Relaxed structures from a DFT study of these cases:
- SiH4 adsorbed on amorphous SiO2 with 4.1 OH per nm²
- the reaction O-H* + SiH4 → O-SiH3* + H2 on amorphous SiO2 with 4.1 OH per nm²

They can include metastable forms and reference structures, such as a clean host or a free molecule. Learned potentials proposed many of the starting structures, and made any amorphous part.

A slab (H16O60Si30), relaxed in r2SCAN+rVV10 with the first 34 atoms held:
106
Lattice="12.0481 0 0 -0.1842 12.0409 0 0 0 27.5" pbc="T T F"
H 6.495 8.504 6
H 1.397 2.37 6.221
H 5.891 4.253 6.189
H 11.44 11.547 6.236
O 0.269 11.59 6.618
O 0.771 2.226 6.933
O 8.161 3.645 7.092
H 10.634 4.226 7.212
Si 6.606 3.958 7.436
Si 6.571 8.685 7.449
Si 0.771 0.764 7.654
O 7.192 10.182 7.744
H 2.94 4.14 7.884
Si 9.444 3.98 8.027
O 5.941 2.668 8.148
O 7.549 7.546 8.092
O 5.076 8.57 8.086
O 2.237 0.405 8.21
O 6.488 5.182 8.481
O 9.145 0.083 8.704
O 11.695 0.874 8.784
O 9.067 5.368 8.81
O 3.884 10.753 8.875
O 9.703 2.679 8.951
Si 7.654 6.183 8.968
Si 7.948 10.878 9
Si 3.326 0.06 9.346
Si 10.2 1.178 9.301
Si 4.285 9.267 9.312
O 8.806 9.659 9.647
O 2.968 8.441 9.835
O 6.863 11.426 10.101
O 5.329 9.28 10.562
O 2.308 11.819 10.685
Si 3.017 4.294 9.329
O 3.015 5.891 9.451
O 4.471 1.165 9.66
Si 5.367 2.515 9.671
O 4.385 3.748 9.988
O 1.808 3.595 10.156
O 7.322 6.42 10.536
Si 2.854 7.017 10.565
O 6.528 2.624 10.812
O 10.351 1.096 10.902
Si 9.197 9.474 11.215
O 1.409 6.779 11.27
O 11.731 3.278 11.549
O 10.683 9.999 11.5
O 4.137 7.025 11.569
Si 1.299 3.309 11.669
O 9.002 7.961 11.716
Si 7.107 11.49 11.705
O 9.042 3.181 11.776
Si 10.452 2.365 11.913
Si 4.961 8.398 11.909
O 7.962 0.862 12.037
Si 7.608 2.435 12.013
Si 7.657 7.082 11.965
Si 2.014 0.28 12.143
O 8.181 10.362 12.103
O 1.949 1.914 12.217
O 0.338 11.78 12.378
O 6.408 7.995 12.491
O 1.694 4.57 12.647
Si 1.182 6.119 12.738
O 5.864 11.315 12.725
O 3.964 9.249 12.848
Si 11.426 10.573 12.813
O 7.947 6.048 13.167
O 11.721 6.14 13.348
O 2.773 11.622 13.265
O 10.725 1.831 13.404
O 0.221 9.308 13.365
O 7.134 2.758 13.526
O 1.969 7.181 13.7
O 10.367 11.22 13.884
Si 3.374 10.274 13.954
H 4.769 5.725 14.133
Si 1.175 8.455 14.364
Si 5.956 11.27 14.377
Si 10.307 0.7 14.472
H 8.019 10.41 14.494
Si 8.249 6.446 14.726
O 8.75 0.933 14.814
Si 11.208 6.599 14.84
O 9.713 7.173 14.761
O 6.23 0.721 14.947
Si 7.385 1.847 14.877
O 2.279 9.505 14.879
O 7.138 10.254 14.855
O 4.578 10.665 14.937
H 7.032 8.322 15.131
O 7.12 7.386 15.369
O 0.164 7.751 15.425
Si 4.294 5.834 15.533
H 2.993 5.121 15.647
O 8.357 5.092 15.62
O 11.266 0.952 15.751
O 11.128 5.314 15.841
H 9.259 4.908 15.928
H 4.093 7.254 15.902
H 11.897 4.761 15.996
H 7.525 3.691 16.077
O 7.305 2.746 16.19
H 11.186 0.384 16.519
H 5.262 5.194 16.451

A slab (H16O60Si30), relaxed in r2SCAN+rVV10 with the first 34 atoms held:
106
Lattice="12.0481 0 0 -0.1842 12.0409 0 0 0 27.5" pbc="T T F"
H 6.495 8.504 6
H 1.397 2.37 6.221
H 5.891 4.253 6.189
H 11.44 11.547 6.236
O 0.269 11.59 6.618
O 0.771 2.226 6.933
O 8.161 3.645 7.092
H 10.634 4.226 7.212
Si 6.606 3.958 7.436
Si 6.571 8.685 7.449
Si 0.771 0.764 7.654
O 7.192 10.182 7.744
H 2.94 4.14 7.884
Si 9.444 3.98 8.027
O 5.941 2.668 8.148
O 7.549 7.546 8.092
O 5.076 8.57 8.086
O 2.237 0.405 8.21
O 6.488 5.182 8.481
O 9.145 0.083 8.704
O 11.695 0.874 8.784
O 9.067 5.368 8.81
O 3.884 10.753 8.875
O 9.703 2.679 8.951
Si 7.654 6.183 8.968
Si 7.948 10.878 9
Si 3.326 0.06 9.346
Si 10.2 1.178 9.301
Si 4.285 9.267 9.312
O 8.806 9.659 9.647
O 2.968 8.441 9.835
O 6.863 11.426 10.101
O 5.329 9.28 10.562
O 2.308 11.819 10.685
Si 3.014 4.291 9.329
O 3.005 5.887 9.458
O 4.471 1.165 9.661
Si 5.367 2.515 9.67
O 4.384 3.747 9.989
O 1.807 3.579 10.149
O 7.324 6.418 10.536
Si 2.851 7.018 10.569
O 6.533 2.626 10.806
O 10.354 1.095 10.903
Si 9.197 9.474 11.216
O 1.406 6.789 11.273
O 10.681 10 11.504
O 11.736 3.272 11.562
O 4.137 7.023 11.57
Si 1.304 3.305 11.666
O 9.003 7.96 11.714
Si 7.105 11.491 11.705
O 9.047 3.178 11.784
Si 10.455 2.359 11.92
Si 4.963 8.396 11.909
O 7.964 0.863 12.033
Si 7.609 2.436 12.008
Si 7.658 7.081 11.966
Si 2.014 0.276 12.144
O 8.177 10.362 12.104
O 1.956 1.912 12.223
O 0.337 11.781 12.381
O 6.409 7.995 12.488
O 1.709 4.572 12.63
Si 1.183 6.117 12.738
O 5.862 11.325 12.725
Si 11.426 10.573 12.818
O 3.969 9.245 12.851
O 7.943 6.049 13.169
O 11.719 6.122 13.342
O 2.772 11.609 13.26
O 10.726 1.821 13.412
O 0.221 9.309 13.37
O 7.121 2.76 13.516
O 1.964 7.169 13.712
O 10.366 11.224 13.885
Si 3.37 10.264 13.957
Si 1.168 8.444 14.37
Si 5.945 11.282 14.378
Si 10.282 0.695 14.476
H 8.004 10.409 14.467
Si 8.24 6.46 14.729
O 8.722 0.927 14.8
Si 11.196 6.585 14.832
O 9.709 7.182 14.753
O 6.204 0.736 14.948
Si 7.366 1.855 14.87
O 2.279 9.491 14.883
O 7.133 10.275 14.859
O 4.57 10.67 14.939
H 0.824 3.318 15.1
H 7.029 8.338 15.131
H 2.09 1.275 15.26
O 7.114 7.402 15.365
O 0.15 7.737 15.421
O 8.35 5.109 15.631
H 3.147 3.42 15.702
H 11.76 4.581 15.733
O 11.199 0.938 15.792
Si 1.91 2.619 15.844
O 11.111 5.29 15.82
H 9.261 4.931 15.921
H 7.542 3.702 16.066
O 7.311 2.758 16.18
H 10.882 0.61 16.635
H 1.519 2.529 17.268

A slab (H16O60Si30), relaxed in r2SCAN+rVV10 with the first 34 atoms held:
106
Lattice="12.0481 0 0 -0.1842 12.0409 0 0 0 27.5" pbc="T T F"
H 6.495 8.504 6
H 1.397 2.37 6.221
H 5.891 4.253 6.189
H 11.44 11.547 6.236
O 0.269 11.59 6.618
O 0.771 2.226 6.933
O 8.161 3.645 7.092
H 10.634 4.226 7.212
Si 6.606 3.958 7.436
Si 6.571 8.685 7.449
Si 0.771 0.764 7.654
O 7.192 10.182 7.744
H 2.94 4.14 7.884
Si 9.444 3.98 8.027
O 5.941 2.668 8.148
O 7.549 7.546 8.092
O 5.076 8.57 8.086
O 2.237 0.405 8.21
O 6.488 5.182 8.481
O 9.145 0.083 8.704
O 11.695 0.874 8.784
O 9.067 5.368 8.81
O 3.884 10.753 8.875
O 9.703 2.679 8.951
Si 7.654 6.183 8.968
Si 7.948 10.878 9
Si 3.326 0.06 9.346
Si 10.2 1.178 9.301
Si 4.285 9.267 9.312
O 8.806 9.659 9.647
O 2.968 8.441 9.835
O 6.863 11.426 10.101
O 5.329 9.28 10.562
O 2.308 11.819 10.685
Si 3.017 4.296 9.328
O 3.019 5.892 9.454
O 4.471 1.164 9.659
Si 5.366 2.514 9.67
O 4.384 3.746 9.989
O 1.805 3.597 10.15
O 7.322 6.42 10.536
Si 2.855 7.018 10.568
O 6.529 2.621 10.809
O 10.351 1.098 10.902
Si 9.195 9.473 11.216
O 1.41 6.779 11.271
O 11.728 3.283 11.545
O 10.679 9.999 11.505
O 4.136 7.027 11.575
Si 1.296 3.31 11.662
O 9.001 7.96 11.716
Si 7.106 11.491 11.704
O 9.04 3.182 11.774
Si 10.451 2.368 11.912
Si 4.961 8.4 11.911
O 7.963 0.862 12.04
Si 7.607 2.435 12.01
Si 7.656 7.081 11.966
Si 2.009 0.281 12.141
O 8.177 10.361 12.104
O 1.944 1.914 12.209
O 0.333 11.783 12.376
O 6.407 7.995 12.492
O 1.697 4.569 12.641
Si 1.184 6.121 12.74
O 5.861 11.32 12.723
O 3.965 9.256 12.846
Si 11.422 10.578 12.817
O 7.944 6.046 13.167
O 11.721 6.138 13.346
O 2.765 11.624 13.267
O 10.725 1.838 13.403
O 0.22 9.316 13.371
O 7.127 2.762 13.52
O 1.969 7.18 13.704
O 10.36 11.229 13.884
Si 3.371 10.277 13.954
Si 1.174 8.454 14.365
Si 5.954 11.274 14.375
Si 10.306 0.711 14.474
H 8.013 10.402 14.475
H 4.16 4.813 14.608
Si 8.249 6.441 14.728
O 8.752 0.959 14.823
H 3.149 2.612 14.845
Si 11.208 6.594 14.84
O 9.713 7.167 14.759
O 6.228 0.726 14.943
Si 7.377 1.857 14.875
O 2.282 9.5 14.881
O 7.137 10.26 14.853
O 4.575 10.673 14.936
H 7.028 8.308 15.138
O 7.121 7.374 15.377
O 0.161 7.75 15.424
Si 3.335 3.939 15.473
H 1.995 4.574 15.644
O 8.367 5.082 15.616
O 11.271 0.958 15.75
O 11.135 5.306 15.837
H 9.272 4.902 15.92
H 11.914 4.76 15.973
H 7.526 3.699 16.074
O 7.261 2.764 16.181
H 11.215 0.368 16.503
H 3.951 3.795 16.81

A slab (H16O60Si30), relaxed in r2SCAN+rVV10 with the first 34 atoms held:
106
Lattice="12.0481 0 0 -0.1842 12.0409 0 0 0 27.5" pbc="T T F"
H 6.495 8.504 6
H 1.397 2.37 6.221
H 5.891 4.253 6.189
H 11.44 11.547 6.236
O 0.269 11.59 6.618
O 0.771 2.226 6.933
O 8.161 3.645 7.092
H 10.634 4.226 7.212
Si 6.606 3.958 7.436
Si 6.571 8.685 7.449
Si 0.771 0.764 7.654
O 7.192 10.182 7.744
H 2.94 4.14 7.884
Si 9.444 3.98 8.027
O 5.941 2.668 8.148
O 7.549 7.546 8.092
O 5.076 8.57 8.086
O 2.237 0.405 8.21
O 6.488 5.182 8.481
O 9.145 0.083 8.704
O 11.695 0.874 8.784
O 9.067 5.368 8.81
O 3.884 10.753 8.875
O 9.703 2.679 8.951
Si 7.654 6.183 8.968
Si 7.948 10.878 9
Si 3.326 0.06 9.346
Si 10.2 1.178 9.301
Si 4.285 9.267 9.312
O 8.806 9.659 9.647
O 2.968 8.441 9.835
O 6.863 11.426 10.101
O 5.329 9.28 10.562
O 2.308 11.819 10.685
Si 3.015 4.292 9.329
O 3.015 5.889 9.454
O 4.472 1.163 9.66
Si 5.366 2.514 9.669
O 4.383 3.745 9.989
O 1.805 3.589 10.153
O 7.323 6.418 10.536
Si 2.855 7.018 10.567
O 6.532 2.622 10.804
O 10.346 1.09 10.903
Si 9.198 9.473 11.215
O 1.409 6.784 11.268
O 10.685 9.995 11.499
O 11.73 3.264 11.557
O 4.138 7.024 11.571
Si 1.297 3.305 11.667
O 9.003 7.96 11.716
Si 7.105 11.489 11.705
O 9.044 3.175 11.784
Si 10.45 2.352 11.923
Si 4.962 8.398 11.91
O 7.956 0.861 12.047
Si 7.606 2.436 12.01
Si 7.658 7.081 11.966
Si 2.013 0.277 12.143
O 8.18 10.362 12.103
O 1.954 1.914 12.223
O 0.336 11.783 12.375
O 6.409 7.996 12.489
O 1.69 4.571 12.638
Si 1.178 6.122 12.735
O 5.86 11.315 12.723
Si 11.426 10.574 12.813
O 3.968 9.248 12.85
O 7.943 6.048 13.169
O 11.712 6.144 13.333
O 2.77 11.613 13.262
O 10.719 1.816 13.415
O 0.224 9.314 13.368
O 7.114 2.772 13.514
O 1.964 7.171 13.708
O 10.359 11.224 13.871
Si 3.371 10.268 13.957
Si 1.172 8.45 14.367
Si 5.949 11.279 14.375
Si 10.284 0.683 14.485
H 8.015 10.414 14.493
H 3.758 3.345 14.673
Si 8.24 6.454 14.729
O 8.736 0.978 14.828
Si 11.203 6.593 14.83
O 9.709 7.168 14.763
O 6.21 0.736 14.935
Si 7.359 1.869 14.869
O 2.284 9.491 14.883
O 7.135 10.274 14.861
O 4.573 10.673 14.938
H 7.032 8.332 15.141
H 2.404 1.44 15.369
O 7.114 7.394 15.369
O 0.156 7.742 15.421
H 1.553 3.678 15.59
O 8.348 5.098 15.627
Si 2.786 2.837 15.666
O 11.206 0.764 15.811
O 11.14 5.29 15.812
H 11.918 4.728 15.889
H 9.254 4.915 15.922
H 7.501 3.713 16.068
O 7.259 2.773 16.179
H 10.918 1.324 16.534
H 3.33 2.945 17.037

A slab (H16O60Si30), relaxed in r2SCAN+rVV10 with the first 34 atoms held:
106
Lattice="12.0481 0 0 -0.1842 12.0409 0 0 0 27.5" pbc="T T F"
H 6.495 8.504 6
H 1.397 2.37 6.221
H 5.891 4.253 6.189
H 11.44 11.547 6.236
O 0.269 11.59 6.618
O 0.771 2.226 6.933
O 8.161 3.645 7.092
H 10.634 4.226 7.212
Si 6.606 3.958 7.436
Si 6.571 8.685 7.449
Si 0.771 0.764 7.654
O 7.192 10.182 7.744
H 2.94 4.14 7.884
Si 9.444 3.98 8.027
O 5.941 2.668 8.148
O 7.549 7.546 8.092
O 5.076 8.57 8.086
O 2.237 0.405 8.21
O 6.488 5.182 8.481
O 9.145 0.083 8.704
O 11.695 0.874 8.784
O 9.067 5.368 8.81
O 3.884 10.753 8.875
O 9.703 2.679 8.951
Si 7.654 6.183 8.968
Si 7.948 10.878 9
Si 3.326 0.06 9.346
Si 10.2 1.178 9.301
Si 4.285 9.267 9.312
O 8.806 9.659 9.647
O 2.968 8.441 9.835
O 6.863 11.426 10.101
O 5.329 9.28 10.562
O 2.308 11.819 10.685
Si 3.014 4.293 9.328
O 3.011 5.89 9.453
O 4.472 1.165 9.661
Si 5.366 2.516 9.672
O 4.382 3.747 9.989
O 1.803 3.59 10.149
O 7.322 6.418 10.536
Si 2.852 7.018 10.566
O 6.523 2.629 10.82
O 10.348 1.093 10.902
Si 9.196 9.47 11.215
O 1.408 6.78 11.27
O 11.723 3.276 11.544
O 10.685 9.987 11.495
O 4.135 7.028 11.569
Si 1.291 3.304 11.66
O 8.998 7.959 11.717
Si 7.107 11.49 11.705
O 9.039 3.179 11.785
Si 10.448 2.36 11.915
Si 4.96 8.399 11.909
O 7.961 0.863 12.032
Si 7.605 2.435 12.019
Si 7.653 7.078 11.967
Si 2.012 0.279 12.141
O 8.183 10.364 12.103
O 1.941 1.912 12.213
O 0.338 11.774 12.367
O 6.405 7.993 12.492
O 1.685 4.565 12.639
Si 1.18 6.118 12.737
O 5.867 11.321 12.731
O 3.965 9.255 12.846
Si 11.438 10.559 12.803
O 7.941 6.044 13.17
O 11.717 6.14 13.341
O 0.242 9.297 13.345
O 2.766 11.622 13.269
O 10.732 1.819 13.401
O 7.138 2.747 13.54
H 4.558 5.063 13.49
O 1.972 7.166 13.707
O 10.389 11.2 13.885
Si 3.371 10.275 13.955
H 4.044 2.886 14.422
Si 1.181 8.445 14.36
Si 5.956 11.269 14.383
Si 10.32 0.68 14.464
H 8.014 10.405 14.505
Si 4.218 4.327 14.729
Si 8.238 6.447 14.731
O 8.756 0.886 14.787
Si 11.201 6.6 14.832
O 9.706 7.171 14.759
Si 7.412 1.823 14.881
O 2.284 9.494 14.88
O 7.131 10.244 14.857
O 4.573 10.67 14.939
O 6.241 0.715 14.967
H 7.026 8.323 15.132
H 2.949 4.853 15.297
O 7.111 7.387 15.37
O 0.157 7.752 15.416
O 8.353 5.095 15.629
O 11.266 0.949 15.749
H 5.29 4.506 15.732
O 11.128 5.311 15.831
H 11.886 4.733 15.943
H 9.259 4.912 15.924
H 7.579 3.667 16.08
O 7.403 2.713 16.202
H 11.164 0.404 16.531

A slab (H16O60Si30), relaxed in r2SCAN+rVV10 with the first 34 atoms held:
106
Lattice="12.0481 0 0 -0.1842 12.0409 0 0 0 27.5" pbc="T T F"
H 6.495 8.504 6
H 1.397 2.37 6.221
H 5.891 4.253 6.189
H 11.44 11.547 6.236
O 0.269 11.59 6.618
O 0.771 2.226 6.933
O 8.161 3.645 7.092
H 10.634 4.226 7.212
Si 6.606 3.958 7.436
Si 6.571 8.685 7.449
Si 0.771 0.764 7.654
O 7.192 10.182 7.744
H 2.94 4.14 7.884
Si 9.444 3.98 8.027
O 5.941 2.668 8.148
O 7.549 7.546 8.092
O 5.076 8.57 8.086
O 2.237 0.405 8.21
O 6.488 5.182 8.481
O 9.145 0.083 8.704
O 11.695 0.874 8.784
O 9.067 5.368 8.81
O 3.884 10.753 8.875
O 9.703 2.679 8.951
Si 7.654 6.183 8.968
Si 7.948 10.878 9
Si 3.326 0.06 9.346
Si 10.2 1.178 9.301
Si 4.285 9.267 9.312
O 8.806 9.659 9.647
O 2.968 8.441 9.835
O 6.863 11.426 10.101
O 5.329 9.28 10.562
O 2.308 11.819 10.685
Si 3.016 4.296 9.329
O 3.023 5.892 9.454
O 4.472 1.163 9.66
Si 5.367 2.513 9.669
O 4.382 3.743 9.99
O 1.803 3.602 10.155
O 7.321 6.419 10.536
Si 2.857 7.018 10.568
O 6.532 2.621 10.806
O 10.35 1.093 10.903
Si 9.198 9.472 11.214
O 1.412 6.776 11.27
O 10.685 9.992 11.495
O 11.729 3.271 11.56
O 4.137 7.028 11.576
Si 1.297 3.309 11.668
O 9.001 7.959 11.714
Si 7.107 11.49 11.705
O 9.045 3.177 11.782
Si 10.452 2.355 11.922
Si 4.961 8.402 11.912
O 7.961 0.862 12.045
Si 7.608 2.436 12.01
Si 7.655 7.083 11.965
Si 2.011 0.279 12.141
O 8.181 10.362 12.103
O 1.952 1.915 12.212
O 0.333 11.784 12.369
O 6.408 8 12.489
O 1.694 4.568 12.65
Si 1.18 6.121 12.739
O 5.862 11.32 12.724
O 3.966 9.257 12.849
Si 11.428 10.572 12.807
O 7.937 6.052 13.171
O 11.712 6.14 13.333
O 2.763 11.621 13.269
O 10.722 1.817 13.414
O 0.231 9.314 13.359
O 7.121 2.769 13.516
O 1.963 7.172 13.711
O 10.363 11.221 13.866
Si 3.368 10.274 13.958
Si 1.17 8.452 14.368
Si 5.95 11.282 14.376
Si 10.293 0.68 14.482
H 8.015 10.412 14.496
Si 8.232 6.469 14.728
O 8.747 0.973 14.832
Si 11.19 6.603 14.823
O 9.7 7.191 14.752
O 6.222 0.736 14.941
Si 7.371 1.868 14.872
O 2.283 9.494 14.883
O 7.133 10.271 14.86
O 4.572 10.68 14.937
H 2.918 2.097 14.979
H 7.027 8.349 15.139
H 0.852 3.286 15.294
O 7.105 7.41 15.363
O 0.146 7.749 15.415
O 8.344 5.119 15.633
H 2.929 4.42 15.734
H 11.808 4.631 15.735
O 11.227 0.756 15.801
Si 2.242 3.111 15.814
O 11.115 5.3 15.806
H 9.255 4.942 15.92
H 7.518 3.72 16.062
O 7.283 2.777 16.178
H 10.953 1.32 16.526
H 2.144 2.665 17.222

A slab (H12O60Si29), relaxed in r2SCAN+rVV10 with the first 34 atoms held:
101
Lattice="12.0481 0 0 -0.1842 12.0409 0 0 0 27.5" pbc="T T F"
H 6.495 8.504 6
H 1.397 2.37 6.221
H 5.891 4.253 6.189
H 11.44 11.547 6.236
O 0.269 11.59 6.618
O 0.771 2.226 6.933
O 8.161 3.645 7.092
H 10.634 4.226 7.212
Si 6.606 3.958 7.436
Si 6.571 8.685 7.449
Si 0.771 0.764 7.654
O 7.192 10.182 7.744
H 2.94 4.14 7.884
Si 9.444 3.98 8.027
O 5.941 2.668 8.148
O 7.549 7.546 8.092
O 5.076 8.57 8.086
O 2.237 0.405 8.21
O 6.488 5.182 8.481
O 9.145 0.083 8.704
O 11.695 0.874 8.784
O 9.067 5.368 8.81
O 3.884 10.753 8.875
O 9.703 2.679 8.951
Si 7.654 6.183 8.968
Si 7.948 10.878 9
Si 3.326 0.06 9.346
Si 10.2 1.178 9.301
Si 4.285 9.267 9.312
O 8.806 9.659 9.647
O 2.968 8.441 9.835
O 6.863 11.426 10.101
O 5.329 9.28 10.562
O 2.308 11.819 10.685
Si 3.023 4.287 9.323
O 3.026 5.883 9.445
O 4.471 1.163 9.66
Si 5.363 2.513 9.663
O 4.391 3.747 9.991
O 1.82 3.553 10.126
O 7.339 6.413 10.54
Si 2.858 7.013 10.554
O 6.536 2.619 10.789
O 10.35 1.099 10.903
O 1.402 6.773 11.229
Si 9.173 9.486 11.224
O 11.756 3.269 11.537
O 10.642 10.045 11.52
Si 1.326 3.287 11.649
O 4.131 7.023 11.569
O 9.053 3.2 11.718
O 9.018 7.967 11.698
Si 7.085 11.507 11.707
Si 10.46 2.384 11.892
Si 4.98 8.38 11.913
Si 7.629 2.456 11.969
Si 7.699 7.061 11.977
Si 1.989 0.259 12.139
O 7.958 0.875 12.057
O 8.128 10.353 12.11
O 1.961 1.894 12.221
O 0.301 11.799 12.375
O 6.415 7.94 12.499
O 1.76 4.556 12.59
Si 1.177 6.082 12.681
O 5.822 11.387 12.716
Si 11.384 10.603 12.838
O 4.016 9.229 12.893
O 8.063 6.02 13.148
O 11.711 6.029 13.26
O 2.712 11.556 13.258
O 10.677 1.882 13.401
O 0.161 9.335 13.404
O 7.161 2.835 13.479
O 1.909 7.152 13.677
O 10.332 11.276 13.901
Si 3.332 10.23 13.969
Si 1.082 8.402 14.358
Si 5.876 11.372 14.368
Si 10.298 0.748 14.483
H 7.962 10.537 14.546
Si 8.349 6.447 14.716
Si 7.383 1.916 14.805
O 6.178 0.848 14.913
O 8.741 1.022 14.863
Si 11.429 6.187 14.88
O 8.339 8.052 14.865
H 7.528 8.569 14.946
O 2.243 9.417 14.872
O 7.074 10.422 14.904
O 4.507 10.754 14.941
O 9.865 6.013 15.108
O 0.044 7.629 15.354
O 0.099 4.983 15.708
O 7.276 5.764 15.696
O 11.255 0.879 15.777
H 7.231 4.799 15.767
O 7.338 2.99 16.025
H 0.98 5.151 16.046
H 11.467 1.765 16.081
H 7.457 2.674 16.923

A slab (H14O60Si30), relaxed in r2SCAN+rVV10 with the first 34 atoms held:
104
Lattice="12.0481 0 0 -0.1842 12.0409 0 0 0 27.5" pbc="T T F"
H 6.495 8.504 6
H 1.397 2.37 6.221
H 5.891 4.253 6.189
H 11.44 11.547 6.236
O 0.269 11.59 6.618
O 0.771 2.226 6.933
O 8.161 3.645 7.092
H 10.634 4.226 7.212
Si 6.606 3.958 7.436
Si 6.571 8.685 7.449
Si 0.771 0.764 7.654
O 7.192 10.182 7.744
H 2.94 4.14 7.884
Si 9.444 3.98 8.027
O 5.941 2.668 8.148
O 7.549 7.546 8.092
O 5.076 8.57 8.086
O 2.237 0.405 8.21
O 6.488 5.182 8.481
O 9.145 0.083 8.704
O 11.695 0.874 8.784
O 9.067 5.368 8.81
O 3.884 10.753 8.875
O 9.703 2.679 8.951
Si 7.654 6.183 8.968
Si 7.948 10.878 9
Si 3.326 0.06 9.346
Si 10.2 1.178 9.301
Si 4.285 9.267 9.312
O 8.806 9.659 9.647
O 2.968 8.441 9.835
O 6.863 11.426 10.101
O 5.329 9.28 10.562
O 2.308 11.819 10.685
Si 3.018 4.286 9.326
O 3.012 5.882 9.459
O 4.47 1.164 9.66
Si 5.364 2.514 9.664
O 4.389 3.749 9.99
O 1.817 3.552 10.131
O 7.33 6.415 10.537
Si 2.853 7.017 10.564
O 6.538 2.627 10.787
O 10.36 1.1 10.902
Si 9.18 9.496 11.221
O 1.403 6.785 11.257
O 10.653 10.043 11.517
O 11.757 3.27 11.552
O 4.132 7.026 11.576
O 9.057 3.2 11.721
Si 1.326 3.285 11.655
O 9.026 7.97 11.683
Si 7.09 11.507 11.713
Si 10.46 2.379 11.9
Si 4.978 8.387 11.914
O 7.971 0.876 12.03
Si 7.631 2.452 11.969
Si 7.701 7.081 11.956
Si 1.995 0.261 12.14
O 8.13 10.349 12.105
O 1.967 1.896 12.223
O 0.311 11.795 12.371
O 6.417 7.945 12.5
O 1.761 4.556 12.597
Si 1.178 6.079 12.702
O 5.838 11.399 12.74
Si 11.397 10.597 12.835
O 4.018 9.231 12.897
O 8.071 6.049 13.139
O 11.712 6.024 13.291
O 2.719 11.56 13.259
O 10.676 1.872 13.408
O 0.177 9.324 13.391
O 7.161 2.824 13.474
O 1.914 7.138 13.709
O 10.359 11.265 13.906
Si 3.339 10.237 13.973
Si 1.088 8.405 14.366
Si 5.879 11.407 14.397
Si 10.29 0.733 14.484
H 4.994 5.091 14.657
Si 8.391 6.508 14.68
O 8.718 0.963 14.818
Si 7.399 1.94 14.836
O 8.41 8.103 14.846
H 7.666 8.724 14.791
O 6.18 0.877 14.946
Si 11.433 6.197 14.909
O 2.25 9.42 14.876
O 7.077 10.449 14.941
O 4.512 10.757 14.944
H 7.963 10.828 14.919
O 9.857 6.018 15.139
H 5.325 7.382 15.376
O 0.039 7.645 15.366
O 7.286 5.749 15.611
Si 5.639 5.961 15.665
O 11.218 0.85 15.798
O 0.088 5 15.751
H 7.524 3.882 15.95
O 7.45 2.927 16.099
H 0.936 5.179 16.16
H 11.244 1.69 16.262
H 5.185 5.602 17.024

A slab (H14O60Si30), relaxed in r2SCAN+rVV10 with the first 34 atoms held:
104
Lattice="12.0481 0 0 -0.1842 12.0409 0 0 0 27.5" pbc="T T F"
H 6.495 8.504 6
H 1.397 2.37 6.221
H 5.891 4.253 6.189
H 11.44 11.547 6.236
O 0.269 11.59 6.618
O 0.771 2.226 6.933
O 8.161 3.645 7.092
H 10.634 4.226 7.212
Si 6.606 3.958 7.436
Si 6.571 8.685 7.449
Si 0.771 0.764 7.654
O 7.192 10.182 7.744
H 2.94 4.14 7.884
Si 9.444 3.98 8.027
O 5.941 2.668 8.148
O 7.549 7.546 8.092
O 5.076 8.57 8.086
O 2.237 0.405 8.21
O 6.488 5.182 8.481
O 9.145 0.083 8.704
O 11.695 0.874 8.784
O 9.067 5.368 8.81
O 3.884 10.753 8.875
O 9.703 2.679 8.951
Si 7.654 6.183 8.968
Si 7.948 10.878 9
Si 3.326 0.06 9.346
Si 10.2 1.178 9.301
Si 4.285 9.267 9.312
O 8.806 9.659 9.647
O 2.968 8.441 9.835
O 6.863 11.426 10.101
O 5.329 9.28 10.562
O 2.308 11.819 10.685
Si 3.02 4.286 9.325
O 3.017 5.883 9.456
O 4.47 1.164 9.66
Si 5.364 2.513 9.663
O 4.389 3.748 9.99
O 1.816 3.555 10.13
O 7.332 6.412 10.539
Si 2.854 7.016 10.561
O 6.539 2.624 10.784
O 10.361 1.101 10.902
O 1.402 6.782 11.249
Si 9.177 9.493 11.222
O 10.649 10.041 11.52
O 11.756 3.272 11.551
O 4.131 7.028 11.576
O 9.057 3.202 11.719
Si 1.325 3.287 11.654
O 9.022 7.968 11.688
Si 7.09 11.508 11.713
Si 10.46 2.38 11.899
Si 4.977 8.388 11.914
O 7.975 0.875 12.027
Si 7.632 2.451 11.966
Si 7.697 7.078 11.961
Si 1.993 0.263 12.139
O 8.126 10.347 12.106
O 1.965 1.897 12.221
O 0.307 11.797 12.366
O 6.416 7.947 12.501
O 1.761 4.558 12.597
Si 1.178 6.082 12.696
O 5.835 11.407 12.739
Si 11.397 10.599 12.835
O 4.018 9.237 12.895
O 8.063 6.052 13.152
O 11.712 6.029 13.284
O 2.714 11.562 13.259
O 10.674 1.874 13.408
O 0.18 9.328 13.39
O 7.158 2.822 13.469
O 1.915 7.142 13.701
O 10.361 11.267 13.908
Si 3.338 10.241 13.972
Si 1.092 8.407 14.363
Si 5.877 11.414 14.395
Si 10.29 0.735 14.484
Si 8.388 6.515 14.688
O 8.717 0.96 14.818
Si 7.402 1.944 14.833
H 7.665 8.74 14.761
O 6.18 0.882 14.947
Si 11.435 6.199 14.903
O 8.396 8.11 14.864
O 2.253 9.421 14.877
O 7.075 10.454 14.937
O 4.51 10.764 14.943
H 7.958 10.842 14.931
O 9.86 6.032 15.135
H 5.333 7.377 15.353
O 0.046 7.645 15.363
O 7.304 5.761 15.649
O 0.08 4.995 15.743
O 11.217 0.858 15.798
H 7.456 3.897 15.918
O 7.478 2.942 16.085
H 0.96 5.142 16.093
H 4.907 5.126 16.162
Si 5.834 6.278 16.215
H 11.246 1.702 16.254
H 5.982 6.757 17.606
